Relaxed surfaces of Nb3Si (I-4)

Miller indices refer to the conventional cell with roughly a = 10.4 Å, c = 5.2 Å. A slab's termination, or an adsorbate's site, needn't be the most stable one. Unless it was free, the lattice is the bulk crystal's, which may come from another functional.

A (110) slab (12 Nb and 4 Si atoms), relaxed in r2SCAN:
16
Lattice="5.1468 0 0 2.5734 7.2777 0 0 0 20.7346" pbc="T T F"
Nb 5.188 3.407 7.637
Si 3.778 5.553 7.843
Nb 6.361 6.018 7.864
Nb 1.363 0.893 8.132
Si 3.925 1.298 8.348
Nb 2.53 3.524 8.979
Nb 5.174 4.99 10.219
Nb 2.571 6.554 10.161
Nb 5.174 2.288 10.516
Nb 2.571 0.724 10.574
Nb 2.53 3.753 11.756
Si 3.925 5.979 12.386
Nb 6.51 6.385 12.602
Nb 1.214 1.26 12.87
Si 3.778 1.725 12.891
Nb 5.188 3.871 13.098

A (110) slab with O added as an adsorbate (12 Nb, 1 O and 4 Si atoms), relaxed in r2SCAN with the first 8 atoms held:
17
Lattice="5.1468 0 0 2.5734 7.2777 0 0 0 20.7346" pbc="T T F"
Nb 5.188 3.407 6.387
Si 3.778 5.553 6.593
Nb 6.361 6.018 6.614
Nb 1.363 0.893 6.882
Si 3.925 1.298 7.098
Nb 2.53 3.524 7.729
Nb 2.571 6.554 8.911
Nb 5.174 4.99 8.969
Nb 2.572 0.759 9.322
Nb 5.149 2.284 9.252
Nb 2.512 3.823 10.568
Si 3.996 6.058 11.055
Nb 6.514 6.535 11.497
Nb 1.125 1.261 11.601
Si 3.692 1.806 11.709
Nb 5.209 3.907 11.839
O 6.799 4.847 12.463

A (110) slab with O added as an adsorbate (12 Nb, 1 O and 4 Si atoms), relaxed in r2SCAN with the first 8 atoms held:
17
Lattice="5.1468 0 0 2.5734 7.2777 0 0 0 20.7346" pbc="T T F"
Nb 5.188 3.407 6.387
Si 3.778 5.553 6.593
Nb 6.361 6.018 6.614
Nb 1.363 0.893 6.882
Si 3.925 1.298 7.098
Nb 2.53 3.524 7.729
Nb 2.571 6.554 8.911
Nb 5.174 4.99 8.969
Nb 5.2 2.287 9.243
Nb 2.566 0.71 9.324
Nb 2.509 3.754 10.469
Si 3.917 6.006 11.041
Nb 1.207 1.251 11.628
Si 3.79 1.754 11.6
Nb 6.513 6.412 11.71
Nb 5.254 3.898 11.908
O 6.146 5.176 13.105

A (001) slab (48 Nb and 16 Si atoms), relaxed in r2SCAN:
64
Lattice="10.2922 0 0 0 10.2922 0 0 0 25.2219" pbc="T T F"
Si 9.891 2.238 7.507
Si 0.401 8.054 7.507
Nb 1.303 0.23 7.696
Nb 8.989 10.062 7.696
Nb 7.47 1.988 8.715
Nb 2.823 8.304 8.715
Nb 4.268 0.885 8.791
Nb 1.917 2.811 8.754
Nb 8.375 7.481 8.754
Nb 6.024 9.407 8.791
Nb 9.344 4.369 8.931
Nb 0.948 5.924 8.931
Si 5.378 3.052 9.938
Si 4.914 7.24 9.938
Nb 3.582 4.976 10.001
Nb 6.71 5.316 10.001
Si 2.155 0.145 10.106
Nb 10.188 1.507 10.079
Nb 0.104 8.785 10.079
Si 8.137 10.147 10.106
Nb 3.178 2.241 11.285
Nb 8.042 3.098 11.255
Nb 0.867 4.145 11.325
Nb 9.426 6.147 11.325
Nb 2.25 7.194 11.255
Nb 7.114 8.051 11.285
Nb 6.085 0.919 11.379
Nb 4.207 9.373 11.379
Si 3.013 4.894 12.527
Si 7.279 5.398 12.527
Nb 5.306 3.66 12.56
Nb 4.986 6.633 12.56
Nb 1.486 0.16 12.662
Si 10.04 2.133 12.695
Si 0.252 8.159 12.695
Nb 8.806 10.132 12.662
Nb 4.227 0.939 13.843
Nb 6.065 9.353 13.843
Nb 7.387 1.968 13.937
Nb 9.292 4.279 13.897
Nb 1.001 6.013 13.897
Nb 2.905 8.324 13.937
Nb 2.048 2.896 13.966
Nb 8.245 7.396 13.966
Si 5.291 2.991 15.116
Nb 3.639 5.042 15.143
Nb 6.653 5.25 15.143
Si 5.001 7.302 15.116
Nb 10.122 1.564 15.221
Nb 0.17 8.728 15.221
Si 2.094 0.232 15.284
Si 8.198 10.06 15.284
Nb 0.778 4.198 16.291
Nb 9.515 6.095 16.291
Nb 6.031 0.878 16.431
Nb 4.261 9.415 16.431
Nb 3.158 2.323 16.507
Nb 7.957 3.229 16.468
Nb 2.335 7.063 16.468
Nb 7.134 7.969 16.507
Nb 5.376 3.843 17.526
Nb 4.916 6.449 17.526
Si 2.908 4.745 17.715
Si 7.384 5.547 17.715

A (110) slab (24 Nb and 8 Si atoms), relaxed in r2SCAN:
32
Lattice="5.1468 0 0 2.5734 7.2777 0 0 0 28.0123" pbc="T T F"
Nb 5.211 3.425 7.653
Nb 6.397 6.036 7.842
Si 3.811 5.573 7.885
Nb 1.407 0.909 8.069
Si 3.959 1.306 8.341
Nb 2.521 3.53 9.015
Nb 2.548 6.576 10.141
Nb 5.18 4.955 10.234
Nb 2.561 0.709 10.535
Nb 5.201 2.296 10.491
Nb 2.495 3.766 11.713
Si 3.935 5.977 12.266
Si 3.734 1.733 12.71
Nb 6.48 6.37 12.837
Nb 1.185 1.162 13.097
Nb 5.138 3.837 13.33
Nb 2.564 3.441 14.682
Nb 3.759 6.116 14.915
Nb 3.907 0.908 15.175
Si 6.307 5.545 15.302
Si 1.362 1.301 15.747
Nb 5.068 3.511 16.299
Nb 2.628 4.982 17.522
Nb 5.134 6.568 17.477
Nb 2.607 2.323 17.779
Nb 5.122 0.702 17.871
Nb 5.094 3.748 18.997
Si 6.533 5.972 19.672
Nb 3.98 6.369 19.943
Si 1.238 1.705 20.127
Nb 3.823 1.242 20.17
Nb 2.637 3.853 20.36

A (141) slab (60 Nb and 20 Si atoms), relaxed in r2SCAN with the first 25 atoms held:
80
Lattice="10.6097 0 0 -1.247 11.4396 0 0 0 25.3524" pbc="T T F"
Si 6.562 4.342 10.761
Nb 5.394 8.459 11.02
Si 8.907 0.735 11.224
Si 5.085 0.93 11.882
Nb 8.836 5.148 11.927
Nb 1.634 5.55 11.995
Nb 0.317 9.585 12.223
Nb -0.207 2.671 12.319
Nb 7.211 2.427 12.381
Si 3.785 7.064 12.508
Nb 4.503 3.441 12.594
Nb 7.995 8.185 12.62
Nb 3.277 9.919 12.587
Nb 2.522 1.008 12.758
Nb 6.057 10.76 12.829
Nb 6.136 5.84 12.857
Si -0.303 7.066 13.007
Nb 9.139 11.182 13.266
Si 2.042 3.459 13.47
Si 8.83 3.654 14.128
Nb 1.971 7.872 14.173
Nb 5.379 8.273 14.241
Nb 5.309 0.869 14.469
Nb 0.346 5.151 14.627
Nb 3.538 5.395 14.565
Si 6.993 6.827 7.299
Nb 0.279 10.982 7.507
Nb 4.81 0.285 7.771
Nb 3.467 4.177 7.921
Nb 1.548 8.79 7.907
Si 7.04 1.647 7.952
Nb 9.075 8.419 7.966
Nb 6.207 4.482 8.125
Nb 0.491 3.025 8.223
Nb 6.382 9.226 8.203
Nb 4.504 7.014 8.295
Si 2.704 1.672 8.452
Nb 8.238 11.402 8.534
Nb 8.937 5.395 8.562
Nb 1.666 5.687 8.858
Si 3.897 9.445 8.935
Nb 5.056 2.412 9.647
Nb 8.581 2.772 9.672
Si -0.012 9.71 9.691
Nb 7.147 6.857 9.972
Nb 5.438 11.358 10.01
Nb 2.204 11.139 10.071
Nb 0.736 0.777 10.316
Si 0.009 4.378 10.306
Nb -0.455 7.203 10.296
Nb 4.267 5.471 10.426
Nb 2.364 3.136 10.609
Nb 2.304 8.053 10.568
Nb 8.121 9.692 10.602
Nb 8.286 1.149 14.768
Nb 8.22 6.221 14.835
Si 7.554 9.755 14.766
Nb 1.155 10.907 14.788
Nb 0.465 1.952 15.038
Nb 6.294 3.692 15.004
Nb -0.675 8.591 15.08
Si 3.44 9.791 15.235
Nb 3.487 2.368 15.509
Si 5.768 6.178 15.634
Nb 5.698 10.538 16.362
Si 1.931 6.447 16.502
Nb 8.988 10.911 16.629
Nb 8.867 3.531 16.653
Nb 1.58 3.805 16.725
Nb 4.148 7.858 16.791
Nb 7.262 8.058 16.794
Nb 1.336 9.173 16.897
Si 1.875 0.806 17.012
Nb 6.076 2.048 17.078
Nb 4.24 4.727 17.104
Nb 9.87 6.203 17.113
Nb 3.103 11.432 17.222
Si 8.355 0.998 17.483
Nb 7.151 5.181 17.567
Si 9.542 8.664 17.813

A (112) slab (60 Nb and 20 Si atoms), relaxed in r2SCAN with the first 27 atoms held:
80
Lattice="7.7193 0 0 0 14.5554 0 0 0 26.4698" pbc="T T F"
Si 1.71 1.709 11.146
Nb 5.538 3.533 11.164
Nb 1.481 13.616 11.24
Si 2.01 5.951 11.446
Nb 7.089 10.742 11.801
Nb 0.617 3.813 12.242
Si 5.648 1.326 12.732
Si 6.07 5.568 12.688
Nb 2.224 11.022 12.721
Nb 6.43 13.413 12.833
Nb 6.189 8.217 12.905
Nb 3.273 7.939 13.139
Nb 3.31 2.336 13.241
Nb 3.509 4.942 13.312
Nb 3.602 13.894 13.255
Nb 0.481 1.142 13.459
Si 0.852 8.987 13.572
Nb 4.68 10.811 13.59
Nb 0.623 6.339 13.667
Si 1.152 13.229 13.872
Nb 6.231 3.464 14.227
Nb 7.478 11.091 14.669
Nb 1.366 3.745 15.148
Si 5.212 12.846 15.114
Si 4.79 8.604 15.158
Nb 5.331 0.939 15.331
Nb 5.572 6.136 15.259
Nb 2.412 3.743 7.586
Si 7.306 1.237 7.789
Si 7.468 5.868 7.777
Nb 3.952 11.027 8.221
Nb 0.416 13.357 8.211
Nb 5.366 7.604 8.32
Nb 0.364 8.416 8.296
Nb 5.436 13.91 8.411
Nb 4.994 2.351 8.519
Nb 5.101 4.848 8.466
Nb 2.085 1.275 8.632
Nb 2.171 6.118 8.769
Si 2.898 8.674 8.812
Nb 6.332 10.791 8.835
Si 2.9 13.342 8.935
Nb 0.142 3.539 9.148
Nb 1.569 11.052 9.662
Nb 3.011 3.757 10.347
Si 6.87 12.845 10.325
Nb 7.062 0.929 10.431
Nb 7.298 6.124 10.426
Si 6.533 8.591 10.362
Nb 4.159 0.645 10.67
Nb 4.425 6.699 10.75
Nb 4.236 9.647 10.859
Nb 4.312 12.267 10.888
Nb 1.392 8.418 11.014
Nb 2.412 0.753 15.573
Nb 2.47 9.567 15.609
Nb 2.766 6.585 15.749
Nb 2.664 12.243 15.736
Nb 7.329 8.445 15.947
Si 7.714 1.723 16.023
Nb 3.874 3.573 16.037
Nb 7.473 13.62 16.059
Si 0.285 5.917 16.236
Nb 5.461 10.863 16.862
Nb 6.534 3.808 17.197
Nb 0.607 10.979 17.523
Nb 4.512 13.486 17.508
Si 4.422 5.605 17.632
Nb 4.483 8.199 17.637
Si 3.858 1.365 17.678
Nb 1.446 8.037 17.946
Nb 1.541 2.514 18.015
Nb 1.847 4.966 18.008
Nb 1.532 14.16 17.959
Nb 6.439 0.959 18.179
Nb 2.968 10.841 18.193
Nb 6.744 6.492 18.356
Si 6.787 9.066 18.495
Si 6.879 12.964 18.559
Nb 4.468 3.442 18.956

A (321) slab (60 Nb and 20 Si atoms), relaxed in r2SCAN with the first 26 atoms held:
80
Lattice="7.7193 0 0 3.4298 14.1465 0 0 0 26.6182" pbc="T T F"
Nb 4.638 7.026 11.249
Nb 6.676 12.473 11.245
Nb 7.492 7.959 11.482
Si 1.649 4.036 11.582
Si 4.294 11.504 11.563
Nb 7.096 2.8 11.739
Nb 3.807 13.974 12.383
Si 5.709 4.904 12.55
Nb 5.386 9.482 12.803
Si 2.929 0.356 12.914
Nb 8.184 10.551 13.117
Nb 8.151 5.7 13.242
Nb 2.494 7.985 13.22
Nb 4.446 2.43 13.383
Nb 3.259 5.091 13.437
Nb 8.697 13.547 13.518
Nb 1.531 2.487 13.741
Nb 2.922 11.187 13.746
Nb 5.776 12.12 13.979
Si 6.867 1.519 14.059
Si 7.652 8.197 14.078
Nb 5.38 6.961 14.236
Nb 6.38 3.988 14.879
Si 3.993 9.065 15.046
Nb 3.671 13.643 15.299
Si 1.213 4.517 15.411
Si 4.808 10.635 7.57
Nb 7.211 5.307 7.689
Si 1.975 6.243 7.871
Nb 1.183 1.289 8.072
Nb 3.952 2.238 8.285
Nb 7.188 11.543 8.369
Nb 3.59 8.189 8.459
Nb 9.165 13.756 8.45
Nb 4.355 5.338 8.617
Nb 10.138 10.724 8.609
Nb 8.425 8.376 8.75
Nb 6.319 2.794 8.931
Nb 1.595 3.874 8.963
Si 6.051 7.324 9.018
Si 6.65 14.002 8.982
Nb 4.415 12.706 9.222
Nb 5.535 9.802 9.9
Si 7.387 0.659 10.086
Nb 7.103 5.299 10.308
Si 8.07 10.324 10.455
Nb 2.159 6.42 10.609
Nb 2.069 1.517 10.697
Nb 4.192 3.86 10.767
Nb 4.928 0.893 10.941
Nb 9.602 12.377 10.94
Nb 2.691 9.369 11.046
Nb 2.996 0.557 15.596
Nb 8.518 12.251 15.666
Nb 2.684 6.584 15.825
Nb 6.408 9.823 15.785
Nb 3.519 3.526 16.036
Nb 9.275 9.216 16.124
Nb 5.517 1.217 16.238
Nb 7.456 6.662 16.334
Nb 0.667 2.116 16.481
Si 5.084 5.648 16.457
Si 6.041 12.324 16.615
Nb 3.708 11.188 16.678
Nb 4.552 8.09 17.429
Nb 6.167 3.616 17.722
Si 9.963 13.215 17.656
Nb 1.376 4.678 17.984
Nb 8.389 10.955 18.001
Si 7.081 8.674 18.095
Nb 4.655 14.038 18.163
Nb 3.321 2.072 18.278
Nb 7.477 13.696 18.298
Nb 9.47 7.494 18.492
Nb 3.745 5.285 18.578
Nb 5.495 10.774 18.619
Si 2.962 9.718 18.685
Nb 6.39 6.225 18.772
Nb 6.183 1.216 19.087
Si 0.741 2.379 19.113

A (411) slab (60 Nb and 20 Si atoms), relaxed in r2SCAN with the first 26 atoms held:
80
Lattice="10.6097 0 0 1.247 11.4396 0 0 0 25.5094" pbc="T T F"
Nb 6.36 2.489 10.808
Nb 1.433 0.46 11.05
Nb 8.961 0.97 11.381
Si 10.912 5.379 11.882
Nb 6.518 9.328 11.939
Si 6.825 4.889 11.975
Nb 3.326 9.314 12.191
Nb 3.428 2.366 12.258
Nb 0.468 2.787 12.516
Nb 8.638 6.677 12.451
Nb 6.215 0.712 12.72
Si 11.687 10.594 12.745
Nb 5.23 6.82 12.832
Si 4.899 11.277 12.811
Nb 9.226 9.73 12.894
Nb 11.338 7.723 12.953
Nb 2.615 5.212 13.054
Nb 8.298 3.184 13.296
Nb 5.216 3.694 13.627
Si 7.167 8.102 14.128
Nb 1.526 0.612 14.185
Si 3.08 7.613 14.221
Nb 8.944 0.598 14.437
Nb 10.293 5.089 14.504
Nb 4.893 9.401 14.697
Nb 7.333 5.511 14.762
Si 8.749 11.175 7.488
Nb 3.43 3.856 7.636
Si 4.859 10.922 7.612
Nb 10.885 3.917 7.9
Nb 5.426 1.275 8.023
Nb 1.348 8.358 7.958
Nb 9.388 8.747 8.114
Si 8.536 5.035 8.16
Nb 4.311 6.935 8.248
Si 1.965 5.842 8.305
Nb 2.147 1.457 8.372
Nb 8.239 2.117 8.481
Nb 6.108 4.042 8.634
Nb 11.207 11.286 8.587
Nb 6.649 9.358 8.781
Nb 3.269 9.605 9.145
Nb 10.328 6.468 9.541
Si 4.023 2.632 9.738
Si 10.564 2.155 9.75
Nb 7.058 6.556 9.805
Nb 8.427 11.043 10.096
Nb 1.739 3.952 10.204
Nb 4.227 0.023 10.294
Si 4.883 7.937 10.472
Si 8.656 8.474 10.547
Nb 11.163 9.463 10.524
Nb 8.969 4.069 10.605
Nb 2.389 7.031 10.649
Nb 4.455 5.065 10.66
Nb 2.456 3.559 14.909
Si 6.693 1.86 14.96
Nb 4.214 1.057 15.145
Si 10.59 2.584 15.075
Nb 7.628 10.431 15.126
Nb 1.546 9.547 15.186
Nb 9.455 7.879 15.279
Nb 4.563 5.944 15.589
Nb 1.491 6.458 15.929
Nb 8.405 3.21 16.403
Si 9.946 10.357 16.406
Si 3.434 10.919 16.484
Nb 5.147 3.186 16.65
Nb 6.718 7.714 16.653
Nb 10.44 0.767 16.841
Nb 3.551 8.31 16.835
Nb 2.357 2.044 17.03
Nb 6.981 0.741 17.247
Nb 9.231 5.981 17.194
Nb 0.441 4.031 17.257
Si 2.988 4.681 17.286
Si 6.713 5.13 17.284
Nb 5.968 10.601 17.281
Nb 11.048 8.334 17.56
Nb 8.379 9.067 17.899

A (101) slab (36 Nb and 12 Si atoms), relaxed in r2SCAN with the first 16 atoms held:
48
Lattice="7.7193 0 0 0.8579 7.6714 0 0 0 27.9961" pbc="T T F"
Nb 5.538 3.617 11.993
Nb 7.288 6.325 12.098
Nb 4.46 6.648 12.651
Si 5.648 1.028 12.783
Si 2.01 5.822 13.026
Nb 0.617 3.542 13.105
Nb 0.481 0.623 13.415
Nb 3.31 1.824 13.585
Si 6.07 5.066 14.083
Nb 3.509 4.274 14.476
Nb 6.231 2.583 14.878
Nb 6.189 7.51 15.126
Nb 0.623 5.487 15.255
Nb 3.273 7.172 15.26
Nb 1.366 2.558 15.839
Si 7.713 0.358 16.003
Nb 0.401 0.031 7.727
Nb 7.165 5.263 7.678
Si 7.413 2.57 8.016
Nb 5.4 0.721 8.159
Si 3.785 7.425 8.326
Nb 2.338 5.197 8.494
Nb 2.148 2.184 8.892
Nb 5.097 3.345 8.996
Si 7.675 6.683 9.628
Nb 5.194 5.745 9.788
Nb 8.005 4.144 10.218
Nb 7.09 1.447 10.472
Nb 4.202 0.978 10.602
Nb 2.367 7.019 10.604
Nb 3.073 4.078 11.246
Si 1.752 1.862 11.427
Nb 3.833 2.124 16.607
Nb 5.545 4.788 16.732
Nb 2.718 5.109 17.306
Si 4.841 7.243 17.349
Si 7.985 4.238 17.537
Nb 6.576 1.965 17.772
Nb 7.296 6.697 18.109
Nb 1.628 0.311 18.18
Si 4.364 3.458 18.786
Nb 1.779 2.842 19.04
Nb 4.39 0.928 19.543
Nb 4.48 5.941 19.504
Nb 6.727 4.068 19.761
Nb 1.323 5.504 19.848
Nb 7.467 0.83 20.072
Si 6.689 6.548 20.703

A (111) slab (60 Nb and 20 Si atoms), relaxed in r2SCAN with the first 26 atoms held:
80
Lattice="11.5073 0 0 -2.302 11.2747 0 0 0 24.6889" pbc="T T F"
Si 2.148 5.435 10.506
Nb 9.649 0.043 10.743
Nb 2.821 2.62 10.694
Nb 3.866 7.451 10.747
Nb 4.237 10.497 10.996
Nb 8.477 7.309 11.592
Nb 0.774 0.843 11.828
Nb 0.613 3.972 12.031
Si 5.988 6.713 12.037
Nb 4.123 4.817 12.066
Nb 7.221 4.354 12.279
Nb 3.683 0.008 12.388
Si 8.831 9.868 12.408
Nb 5.465 1.918 12.51
Nb -0.3 8.786 12.481
Si 2.593 8.99 12.535
Si 7.902 0.737 12.607
Nb 9.619 2.754 12.848
Nb 1.593 6.62 12.844
Nb 6.273 9.197 12.795
Nb 9.991 5.799 13.097
Nb 2.723 2.611 13.693
Nb 4.226 7.42 13.929
Si 0.234 2.016 14.138
Nb 4.064 10.549 14.132
Nb 9.876 0.12 14.167
Nb -0.884 5.482 7.733
Nb 0.817 10.441 7.804
Nb 6.205 2.659 7.945
Nb 3.194 1.913 8.032
Si 8.181 4.349 8.081
Nb 9.518 1.976 8.2
Si -0.276 8.063 8.162
Nb 2.093 6.852 8.307
Si 4.781 7.035 8.265
Nb 3.652 9.407 8.322
Si 7.863 10.489 8.284
Nb 5.369 11.269 8.297
Nb 8.78 7.02 8.607
Nb 3.857 4.621 8.749
Nb 0.599 0.982 8.793
Nb 0.701 3.993 8.916
Nb 5.013 0.727 9.582
Nb 6.46 5.553 9.67
Nb 6.418 8.643 9.678
Nb -1.742 9.518 9.835
Si 2.536 0.065 10.089
Nb 1.51 9.05 10.111
Nb 7.784 2.291 10.27
Si 5.389 3.295 10.351
Nb 9.503 4.702 10.378
Si 10.665 2.407 10.456
Nb -0.217 6.705 10.455
Nb 7.129 6.498 14.401
Nb -0.805 10.934 14.361
Si 3.003 5.166 14.45
Nb 5.419 4.131 14.621
Nb 8.918 8.483 14.561
Si 8.472 4.269 14.661
Si -0.153 7.284 14.686
Nb 0.342 4.529 14.939
Nb 7.369 1.915 15.031
Nb 1.549 9.297 15.026
Nb 4.21 1.169 15.245
Nb 6.247 9.037 15.772
Nb 9.95 2.494 16.041
Nb 9.69 6.005 16.208
Nb 1.872 6.717 16.186
Si 3.719 8.604 16.293
Nb 1.397 2.029 16.441
Nb 4.941 6.29 16.392
Nb 8.968 10.668 16.439
Nb 3.092 3.793 16.541
Si 8.756 0.26 16.636
Nb 3.82 11.201 16.706
Si 0.308 10.964 16.771
Si 5.548 2.624 16.906
Nb 7.217 4.589 16.885
Nb -0.596 8.582 16.873
Nb 7.758 7.378 17.114

A (231) slab (60 Nb and 20 Si atoms), relaxed in r2SCAN with the first 30 atoms held:
80
Lattice="7.7193 0 0 -3.4298 14.1465 0 0 0 27.1334" pbc="T T F"
Nb 5.572 0.364 11.336
Nb 1.339 5.163 11.551
Nb 1.085 9.86 11.661
Si -1.213 5.881 11.767
Nb 0.623 1.834 11.981
Si 2.568 7.439 12.254
Nb 3.191 11.742 12.383
Si 6.07 2.277 13.145
Nb -1.836 10.126 13.136
Nb 4.46 4.41 13.203
Nb 0.393 12.523 13.178
Nb 0.185 7.614 13.258
Nb 3.509 1.42 13.361
Nb 4.989 7.271 13.376
Nb -2.064 13.376 13.443
Si 2.01 3.539 13.455
Nb -0.432 4.525 13.832
Nb 3.055 9.324 14.047
Nb 2.801 14.021 14.157
Si 0.503 10.042 14.263
Nb 2.339 5.995 14.477
Si 4.283 11.6 14.751
Nb 0.617 1.756 14.879
Nb 3.31 0.14 15.632
Si 0.067 6.438 15.641
Nb 5.538 2.537 15.674
Nb -1.544 8.571 15.699
Nb 1.901 11.775 15.755
Nb 5.225 5.581 15.858
Nb -1.015 11.432 15.872
Nb 6.799 3.145 7.813
Si -0.626 8.033 8.134
Nb 4.461 4.22 8.31
Nb 2.382 1.883 8.432
Nb -2.323 10.033 8.403
Nb 1.218 13.512 8.399
Nb 4.458 7.409 8.481
Si 2.87 9.499 8.466
Nb 2.186 5.127 8.658
Nb -1.544 12.767 8.69
Nb 0.43 10.395 8.861
Nb 7.393 0.927 9.103
Nb -0.781 5.615 9.14
Si 4.869 1.787 9.185
Nb 3.216 11.929 9.461
Si 0.736 3.312 9.777
Nb 1.546 7.619 9.778
Si 0.916 12.257 10.632
Nb 2.773 0.201 10.736
Nb 4.188 6.001 10.656
Nb -1.248 8.335 10.695
Nb 6.117 3.429 10.81
Nb 3.229 3.084 10.879
Nb -1.619 11.369 10.948
Nb 3.964 9.223 10.974
Si -3.117 13.51 11.024
Nb 3.087 3.4 15.925
Si 3.707 7.739 15.995
Nb 1.254 8.727 16.355
Nb 0.23 4 16.614
Nb -2.939 13.448 16.631
Si 5.643 0.061 16.739
Si 1.719 1.674 17.204
Nb 4.021 10.167 17.16
Nb 2.409 5.829 17.263
Nb 0.117 12.841 17.975
Nb 7.085 1.693 18.23
Nb 4.953 4.144 18.208
Nb -0.383 6.507 18.157
Nb -0.752 9.53 18.236
Si 1.67 10.666 18.223
Nb 4.125 1.555 18.269
Nb 4.894 7.327 18.298
Si -2.188 11.733 18.558
Nb 2.352 8.13 18.71
Nb 3.125 12.844 18.701
Nb 2.019 3.537 19.025
Nb 1.501 0.166 19.212
Si -0.442 4.056 19.28
Si 3.335 5.689 19.683

A (121) slab (36 Nb and 12 Si atoms), relaxed in r2SCAN with the first 18 atoms held:
48
Lattice="7.7193 0 0 2.5737 10.2928 0 0 0 24.7735" pbc="T T F"
Nb 3.31 0.776 10.522
Nb 2.339 6.737 10.821
Nb 5.538 3.091 11.144
Nb 3.055 10.071 11.212
Si 5.648 0.422 11.595
Nb 3.081 3.855 11.608
Nb 5.225 6 12.06
Si 7.786 6.884 12.058
Si 1.71 1.815 12.446
Nb 7.947 4.308 12.457
Nb 6.176 8.939 12.631
Si 3.726 8.033 12.665
Nb 9.003 8.898 13.27
Nb 4.131 1.38 13.493
Nb 7.047 1.742 13.462
Nb 2.333 5.958 13.614
Nb 5.025 4.208 13.953
Nb 4.055 10.168 14.252
Nb 0.802 3.155 7.618
Nb 6.48 9.939 7.926
Nb 8.891 6.828 8.149
Si 6.355 7.231 8.104
Nb 1.454 0.452 8.3
Si 6.103 3.367 8.526
Nb 3.504 2.601 8.639
Nb 6.094 0.8 8.996
Si 2.477 8.814 8.974
Si 2.015 4.625 9.269
Nb 4.502 5.372 9.251
Nb 7.246 5.442 9.803
Nb 4.859 8.208 9.966
Nb 8.31 2.491 10.15
Nb 7.814 8.574 10.057
Nb 7.246 6.506 14.476
Nb 2.114 3.172 14.671
Si 7.33 3.875 14.99
Nb 4.761 7.258 15.05
Nb 6.894 9.324 15.482
Si 6.839 0.051 15.618
Nb 9.606 7.714 15.755
Nb 5.229 2.343 15.851
Si 3.47 5.111 15.914
Si 2.88 1.142 16.154
Nb 8.178 2.04 16.538
Nb 8.746 5.165 16.725
Nb 4.154 9.276 16.749
Nb 5.977 5.129 16.819
Nb 6.952 7.42 17.201

A (310) slab (48 Nb and 16 Si atoms), relaxed in r2SCAN with the first 24 atoms held:
64
Lattice="5.1468 0 0 2.5734 16.2734 0 0 0 27.4292" pbc="T T F"
Nb 3.934 1.351 11.386
Si 1.378 1.951 11.72
Nb 2.637 6 11.734
Nb 5.167 12.879 11.742
Si 3.769 10.7 12.088
Nb 3.786 15.672 12.135
Nb 6.359 10.366 12.688
Si 6.342 15.337 12.735
Nb 2.637 3.764 13.089
Si 1.378 7.813 13.103
Nb 2.593 13.158 13.082
Nb 3.934 8.413 13.437
Nb 5.083 5.559 13.53
Nb 5.127 2.297 13.899
Nb 2.553 0.958 14.179
Nb 5.083 13.969 14.548
Nb 3.934 11.115 14.641
Nb 2.593 6.37 14.997
Si 6.525 11.715 14.975
Nb 2.637 15.764 14.989
Si 1.195 4.191 15.343
Nb 6.359 9.162 15.39
Nb 3.786 3.856 15.943
Si 3.769 8.828 15.99
Nb 5.12 15.018 7.703
Nb 2.541 13.706 7.889
Nb 2.438 10.533 8.165
Nb 1.448 7.936 8.344
Si 4.025 8.4 8.365
Nb 5.178 12.536 8.648
Si 3.667 0.995 8.742
Nb 5.151 3.157 8.977
Nb 3.899 5.891 9.076
Si 1.308 5.53 9.272
Nb 1.133 0.553 9.399
Nb 2.625 3.345 9.848
Nb 5.182 10.273 9.817
Si 3.888 14.314 9.959
Nb 6.457 14.962 10.134
Nb 2.53 12.004 10.242
Nb 2.603 8.77 10.646
Nb 5.175 7.43 10.92
Nb 5.162 4.291 11.333
Nb 5.151 6.633 16.304
Si 3.916 1.292 16.379
Nb 2.619 13.536 16.36
Nb 1.355 1.956 16.677
Nb 5.154 15.244 16.727
Nb 5.184 12.11 17.163
Nb 2.604 10.785 17.413
Nb 2.531 7.587 17.854
Nb 1.11 4.591 17.996
Si 3.669 5.232 18.152
Nb 5.147 9.258 18.243
Nb 2.642 16.212 18.232
Nb 3.722 2.662 18.603
Si 6.454 14.033 18.816
Nb 3.896 13.692 19
Nb 2.598 0.158 19.071
Nb 5.273 6.934 19.214
Si 1.102 2.298 19.285
Si 4.065 11.21 19.67
Nb 6.632 11.614 19.739
Nb 2.555 9.102 19.847

A (301) slab (48 Nb and 16 Si atoms), relaxed in r2SCAN with the first 24 atoms held:
64
Lattice="10.2922 0 0 5.1461 9.2781 0 0 0 25.8784" pbc="T T F"
Nb 7.128 4.456 11.099
Nb 10.436 5.901 11.153
Nb 11.764 9.062 11.318
Nb 0.996 1.129 11.37
Nb 5.993 7.35 11.547
Nb 5.002 2.538 11.558
Nb 8.821 8.903 11.557
Nb 2.229 3.97 11.9
Nb 13.21 6.767 12.343
Si 4.875 5.04 12.414
Si 7.293 2.01 12.649
Nb 9.446 3.46 12.744
Nb 9.296 0.19 12.779
Si 3 1.709 13.1
Nb 8.31 6.215 13.099
Si 10.563 7.654 13.132
Nb 5.29 0.906 14.007
Nb 7.128 8.738 13.954
Nb 6.618 4.066 14.173
Nb 11.288 5.412 14.225
Nb 11.139 2.355 14.402
Nb 3.675 3.907 14.412
Nb 5.002 6.821 14.413
Nb 12.521 8.253 14.754
Si 5.057 8.524 7.453
Si 8.015 2.493 7.56
Nb 13.528 6.692 7.598
Nb 12.678 9.276 8.315
Nb 10.38 1.729 8.363
Nb 6.202 6.322 8.6
Nb 8.817 4.624 8.707
Nb 11.618 4.857 8.661
Nb 10.211 7.431 8.743
Nb 5.897 3.337 8.764
Nb 7.233 8.852 9.047
Si 4.974 0.775 9.405
Nb 2.736 2.306 9.656
Nb 4.148 5.237 9.931
Si 12.451 7.02 9.862
Nb 14.592 8.443 9.983
Nb 8.24 1.896 10.244
Si 10.481 3.359 10.342
Si 8.175 6.713 10.271
Si 9.968 0.028 15.239
Nb 8.051 1.801 15.234
Nb 9.392 7.741 15.531
Nb 9.373 4.537 15.628
Si 7.273 6.198 15.566
Nb 3.177 1.261 15.945
Si 13.271 5.969 15.895
Si 5.438 2.712 15.951
Nb 12.278 3.777 16.935
Nb 5.221 5.212 16.894
Nb 6.069 0.429 16.954
Nb 6.5 8.336 16.956
Nb 10.098 1.861 17.188
Nb 11.16 6.607 17.242
Nb 13.98 8.102 17.21
Nb 7.515 3.616 17.316
Nb 8.313 6.276 17.961
Nb 4.459 2.394 18.249
Si 10.028 4.355 18.209
Si 2.077 1.319 18.314
Nb 9.131 8.749 18.284
